Relaxed structures: R32 Ni3Se2(01-12) on F-43m BAs(110)

2 cells of Ni3Se2(01-12) on 3 of BAs(110), with [2-1-10] along [1-1-2]; the film is strained by −1.2% and −1.8% in the plane and +1.5% along its normal. The learned potential PET-MAD placed the film on the substrate, for up to three pairs of terminations. DFT then relaxed up to 6 Å on each side of the interface, with the rest of the substrate held and the rest of the film rigid, and the same atoms of each slab alone.

The interface (42 As, 42 B, 24 Ni and 16 Se atoms), relaxed in r2SCAN+rVV10:
124
Lattice="3.3803 4.7805 0 -6.7606 4.7805 0 0 0 50.4" pbc="T T F"
As -0.003 1.116 7.466
As -3.384 5.897 7.466
As -0.003 5.897 7.466
B -1.693 2.119 7.993
B -5.073 6.899 7.993
B -1.693 6.899 7.993
As -5.071 3.611 9.308
As -1.69 3.611 9.308
As 1.69 3.611 9.308
B -3.381 4.776 9.293
B -0.001 4.776 9.293
B -3.381 9.556 9.293
As 0.003 1.188 10.994
B -1.688 2.383 11.011
As -3.378 5.969 10.994
As 0.003 5.969 10.994
B -5.068 7.164 11.011
B -1.688 7.164 11.011
B 0 0 12.686
As -5.07 3.585 12.686
As -1.69 3.585 12.686
As 1.69 3.585 12.686
B -3.38 4.78 12.686
B 0 4.78 12.686
As 0 1.195 14.376
B -1.69 2.39 14.376
B 1.69 2.39 14.376
As -3.38 5.976 14.376
As 0 5.976 14.376
B -1.69 7.171 14.376
B 0 0 16.066
As -5.07 3.585 16.066
As -1.69 3.585 16.066
As 1.69 3.585 16.066
B -3.38 4.78 16.066
B 0 4.78 16.066
As 0 1.195 17.757
B -1.69 2.39 17.757
B 1.69 2.39 17.757
As -3.38 5.976 17.757
As 0 5.976 17.757
B -1.69 7.171 17.757
B 0 0 19.447
As -5.07 3.585 19.447
As -1.69 3.585 19.447
As 1.69 3.585 19.447
B -3.38 4.78 19.447
B 0 4.78 19.447
As 0 1.195 21.137
B -1.69 2.39 21.137
B 1.69 2.39 21.137
As -3.38 5.976 21.137
As 0 5.976 21.137
B -1.69 7.171 21.137
B 0 0 22.827
As -5.07 3.585 22.827
As -1.69 3.585 22.827
As 1.69 3.585 22.827
B -3.38 4.78 22.827
B 0 4.78 22.827
As 0 1.195 24.517
B -1.69 2.39 24.517
B 1.69 2.39 24.517
As -3.38 5.976 24.517
As 0 5.976 24.517
B -1.69 7.171 24.517
B 0.003 0.004 26.202
As -1.69 3.588 26.199
As 1.695 3.587 26.218
B -3.381 4.771 26.197
B 0.002 4.774 26.186
As -1.692 8.362 26.215
As 0.002 1.21 27.88
B -1.695 2.376 27.865
B 1.69 2.401 27.927
As -3.386 6 27.902
As 0.012 5.967 27.86
B -1.676 7.157 27.905
B -3.393 4.556 29.294
B 0.002 0.002 29.515
B 0.012 4.703 29.465
As -1.684 3.546 29.596
As -1.731 8.337 29.649
As 1.731 3.539 29.682
Se -0.155 5.806 31.185
Se 0.056 1.009 31.307
Ni -1.738 2.435 31.573
Ni -1.782 7.297 31.687
Ni -4.895 7.202 31.765
Ni -0.091 3.957 32.581
Ni -3.238 8.811 32.912
Ni 0.129 6.387 33.404
Se -1.947 3.438 33.832
Se -5.192 5.875 33.853
Se -2.06 7.053 33.943
Se 1.535 4.558 34.073
Ni 0.197 2.799 34.737
Ni -3.192 5.205 34.735
Ni -5.297 4.052 35.434
Ni -1.906 1.652 35.474
Ni -1.497 4.015 36.172
Ni -4.869 6.4 36.178
Se -0.278 5.855 36.896
Se -3.659 8.245 36.896
Se -0.213 2.224 36.992
Se -3.593 4.614 36.992
Ni 1.841 5.237 37.714
Ni -1.54 7.628 37.714
Ni -0.275 4.065 38.45
Ni -3.655 6.455 38.45
Ni 0.16 6.442 39.167
Ni -3.22 8.832 39.167
Se -2.063 3.551 39.859
Se -5.444 5.941 39.859
Se 1.456 4.622 40
Se -1.925 7.012 40
Ni 0.062 2.978 40.717
Ni -3.319 5.369 40.717
Ni -1.929 1.654 41.287
Ni -5.309 4.044 41.287
Ni -1.901 3.938 42.115
Ni -5.282 6.329 42.115
Se -0.495 2.339 42.963
Se -3.875 4.729 42.963

The strained slab of R32 Ni3Se2(01-12) alone (24 Ni and 16 Se atoms), relaxed in r2SCAN+rVV10:
40
Lattice="3.3803 4.7805 0 -6.7606 4.7805 0 0 0 25.6" pbc="T T F"
Se -0.131 5.633 6.827
Se -3.511 8.023 6.827
Ni 1.889 4.903 7.637
Ni -1.491 7.293 7.637
Ni -0.221 4.035 8.467
Ni -3.602 6.425 8.467
Ni 0.311 6.36 9.044
Ni -3.07 8.75 9.044
Se -1.952 3.454 9.735
Se -5.333 5.845 9.735
Se 1.598 4.584 9.909
Se -1.783 6.974 9.909
Ni 0.207 2.844 10.584
Ni -3.173 5.234 10.584
Ni -1.885 1.653 11.296
Ni -5.266 4.043 11.296
Ni -1.484 4.023 12.024
Ni -4.864 6.413 12.024
Se -0.195 2.236 12.847
Se -3.575 4.626 12.847
Se -0.261 5.867 12.751
Se -3.641 8.257 12.751
Ni 1.858 5.249 13.57
Ni -1.522 7.639 13.57
Ni -0.258 4.076 14.305
Ni -3.638 6.467 14.305
Ni 0.178 6.454 15.022
Ni -3.203 8.844 15.022
Se -2.046 3.563 15.714
Se -5.426 5.953 15.714
Se 1.473 4.634 15.856
Se -1.907 7.024 15.856
Ni 0.079 2.99 16.572
Ni -3.301 5.38 16.572
Ni -1.911 1.665 17.142
Ni -5.292 4.056 17.142
Ni -1.884 3.95 17.971
Ni -5.264 6.34 17.971
Se -0.478 2.351 18.819
Se -3.858 4.741 18.819
